Relaxed structures: Fm-3m NaI(100) on Pm-3m KHgF3(100)

1 cell of NaI(100) on 1 of KHgF3(100), with [01-1] along [010]; the film is strained by +0.0% and +0.0% in the plane and +0.3% along its normal. The learned potential PET-MAD placed the film on the substrate, for up to three pairs of terminations. DFT then relaxed up to 6 Å on each side of the interface, with the rest of the substrate held and the rest of the film rigid, and the same atoms of each slab alone.

The interface (15 F, 5 Hg, 6 I, 5 K and 6 Na atoms), relaxed in r2SCAN+rVV10:
37
Lattice="4.5102 0 0 0 4.5102 0 0 0 51.84" pbc="T T F"
F 2.127 2.967 6.591
K 4.392 4.198 6.952
F 4.322 1.912 8.347
Hg 2.063 2.162 8.665
F 1.755 4.448 9.192
F 2.729 2.24 10.837
K 4.227 0.005 10.996
F 2.255 0 13.064
F 0 2.255 13.064
Hg 2.255 2.255 13.064
K 0 0 15.319
F 2.255 2.255 15.319
F 2.255 0 17.574
F 0 2.255 17.574
Hg 2.255 2.255 17.574
K 0 0 19.829
F 2.255 2.255 19.829
F 2.255 0 22.084
F 0 2.255 22.084
Hg 2.255 2.255 22.084
K 4.495 4.296 24.168
F 2.307 2.611 24.321
F 0.147 1.801 26.104
F 2.817 4.469 26.415
Hg 2.369 2.231 26.522
Na 4.473 0.261 27.891
I 1.95 2.475 29.218
I 4.407 0.034 32.375
Na 2.163 2.28 32.529
Na 4.4 0.033 35.642
I 2.145 2.288 35.642
I 4.4 0.033 38.841
Na 2.145 2.288 38.841
I 2.148 2.289 41.999
Na 4.412 0.038 42.065
Na 2.153 2.288 45.102
I 4.406 0.032 45.276

The slab of Pm-3m KHgF3(100) alone (15 F, 5 Hg and 5 K atoms), relaxed in r2SCAN+rVV10:
25
Lattice="4.5102 0 0 0 4.5102 0 0 0 33.6" pbc="T T F"
F 2.127 2.967 6.765
K 4.392 4.198 7.125
F 4.322 1.912 8.521
Hg 2.063 2.162 8.839
F 1.755 4.448 9.366
F 2.729 2.24 11.011
K 4.227 0.005 11.17
F 2.255 0 13.238
F 0 2.255 13.238
Hg 2.255 2.255 13.238
K 0 0 15.493
F 2.255 2.255 15.493
F 2.255 0 17.748
F 0 2.255 17.748
Hg 2.255 2.255 17.748
K 0 0 20.003
F 2.255 2.255 20.003
F 2.255 0 22.258
F 0 2.255 22.258
Hg 2.255 2.255 22.258
F 2.246 2.635 24.492
K 4.503 4.167 24.52
F 4.497 1.949 26.371
Hg 2.241 2.023 26.664
F 2.235 4.303 26.808

The strained slab of Fm-3m NaI(100) alone (6 I and 6 Na atoms), relaxed in r2SCAN+rVV10:
12
Lattice="4.5102 0 0 0 4.5102 0 0 0 30.24" pbc="T T F"
I 2.141 2.281 7.092
Na 4.392 0.021 7.257
Na 2.127 2.285 10.291
I 4.38 0.032 10.356
Na 4.384 0.032 13.514
I 2.128 2.287 13.514
I 4.384 0.032 16.713
Na 2.128 2.287 16.713
Na 4.396 0.037 19.937
I 2.131 2.288 19.871
Na 2.136 2.287 22.973
I 4.39 0.031 23.148

The interface (15 F, 5 Hg, 6 I, 5 K and 6 Na atoms), relaxed in r2SCAN+rVV10:
37
Lattice="4.5102 0 0 0 4.5102 0 0 0 51.84" pbc="T T F"
Hg 2.244 2.246 6.641
F 2.241 4.5 6.748
F 4.499 2.241 6.772
K 4.504 4.496 8.794
F 2.253 2.251 8.92
F 2.255 0 11.164
F 0 2.255 11.164
Hg 2.255 2.255 11.164
K 0 0 13.419
F 2.255 2.255 13.419
F 2.255 0 15.674
F 0 2.255 15.674
Hg 2.255 2.255 15.674
K 0 0 17.929
F 2.255 2.255 17.929
F 2.255 0 20.184
F 0 2.255 20.184
Hg 2.255 2.255 20.184
K 4.501 4.251 22.245
F 2.29 2.705 22.409
F 0.095 1.875 24.093
Hg 2.378 2.104 24.593
F 2.632 4.365 24.738
K 0.346 4.386 26.098
F 1.56 2.132 26.684
Na 1.532 2.138 28.967
I 3.723 4.395 29.204
I 1.488 2.147 32.326
Na 3.744 4.403 32.375
Na 1.488 2.152 35.549
I 3.744 4.407 35.549
I 1.488 2.152 38.748
Na 3.744 4.407 38.748
I 3.746 4.408 41.906
Na 1.5 2.157 41.973
Na 3.751 4.407 45.009
I 1.494 2.151 45.184

The slab of Pm-3m KHgF3(100) alone (15 F, 5 Hg and 5 K atoms), relaxed in r2SCAN+rVV10:
25
Lattice="4.5102 0 0 0 4.5102 0 0 0 33.6" pbc="T T F"
Hg 2.244 2.246 6.793
F 4.499 2.241 6.924
F 2.241 4.5 6.901
K 4.504 4.496 8.946
F 2.253 2.251 9.072
F 2.255 0 11.317
F 0 2.255 11.317
Hg 2.255 2.255 11.317
K 0 0 13.572
F 2.255 2.255 13.572
F 2.255 0 15.827
F 0 2.255 15.827
Hg 2.255 2.255 15.827
K 0 0 18.082
F 2.255 2.255 18.082
F 2.255 0 20.337
F 0 2.255 20.337
Hg 2.255 2.255 20.337
K 0.001 4.206 22.415
F 2.228 2.744 22.563
F 4.436 1.744 24.175
Hg 2.15 2.039 24.703
F 1.878 4.303 25.057
K 4.174 4.367 26.435
F 2.943 2.097 26.766
